Relaxed structures: In0.25Al0.125Ga0.625As/GaAs0.75Sb0.25 on GaAs(001)

Each layer is strained to the substrate's lattice, and an alloy is one quasirandom cell.

A superlattice of the two layers (Al4As42Ga37In7Sb6), relaxed in r2SCAN:
96
Lattice="7.9917 0 0 0 7.9917 0 0 0 35.2001" pbc="T T T"
Ga 0.015 4.01 0.627
In 0.054 7.97 0.712
In 3.939 0.067 0.82
Al 3.973 3.92 0.769
As 6.033 4.061 2.079
As 1.947 3.967 2.179
As 6.024 7.897 2.305
As 1.959 0.012 2.457
In 6.054 2.048 3.717
Al 1.945 2.059 3.744
Ga 1.974 5.919 3.706
Ga 6.024 5.92 3.682
As 3.91 2.108 5.149
As 4.006 5.875 5.066
As 7.989 5.961 5.174
As 0.092 2.001 5.305
Ga 0.01 4.012 6.649
Ga 3.988 4.01 6.62
In 3.987 7.968 6.61
Ga 0.013 7.952 6.656
As 2.005 4.014 8.042
As 5.989 4 8.026
As 1.918 7.979 8.171
As 6.078 7.987 8.154
Ga 1.983 2.05 9.503
Ga 6.011 2.049 9.503
Ga 1.986 5.948 9.505
Ga 6.01 5.944 9.504
As 0.001 2.113 10.937
As 3.997 2.097 10.901
As 0.012 5.885 10.915
As 3.988 5.897 10.876
Al 3.976 4.018 12.413
In 0.013 7.981 12.422
In 3.985 7.977 12.404
Ga 0.018 4.016 12.459
As 5.978 4.092 13.821
As 2.014 4.001 13.914
As 5.987 7.894 14.006
As 2.007 0.009 14.054
Al 2.013 2.021 15.393
In 5.977 2.048 15.413
Ga 5.991 5.945 15.421
Ga 2 5.984 15.397
As 0.011 5.985 16.833
As 3.982 5.985 16.845
As 0.106 1.999 16.874
As 3.888 2.002 16.933
Ga 0.089 3.99 18.238
Ga 0.008 0.004 18.278
Ga 3.898 4.017 18.286
Ga 3.987 7.972 18.316
As 6.014 0.025 19.738
As 1.972 3.995 19.747
As 1.979 7.987 19.718
Sb 6.011 3.987 19.765
Ga 1.926 6 21.112
Ga 1.991 1.987 21.159
Ga 6.103 6.099 21.229
Ga 5.997 1.913 21.307
As 0.052 1.978 22.66
As 3.94 1.976 22.657
As 0.065 6.014 22.668
Sb 3.968 6.006 22.669
Ga 0.103 0.004 24.098
Ga 0.083 3.992 24.073
Ga 3.886 0.09 24.174
Ga 3.904 3.898 24.156
As 1.976 0.017 25.633
Sb 6.006 0.017 25.638
As 1.975 3.982 25.632
Sb 6.008 3.978 25.648
Ga 1.995 6.014 27.049
Ga 1.982 1.982 27.064
Ga 5.99 6 27.243
Ga 6.006 1.992 27.268
As 0.057 1.972 28.562
As 3.939 1.975 28.56
As 0.053 6.023 28.567
As 3.937 6.023 28.565
Ga 0.104 3.981 29.905
Ga 3.884 3.997 29.923
Ga 0.027 0.022 30.029
Ga 3.97 0.007 30.042
As 1.982 3.971 31.418
Sb 6.001 3.987 31.392
As 1.986 0.03 31.483
As 6.007 0.032 31.455
Ga 1.928 5.972 32.794
Ga 1.998 2.026 32.922
Ga 6.086 6.069 32.895
Ga 5.989 1.951 32.984
As 0.047 5.932 34.317
Sb 3.968 5.933 34.348
As 0.016 2.057 34.363
As 3.977 2.07 34.385
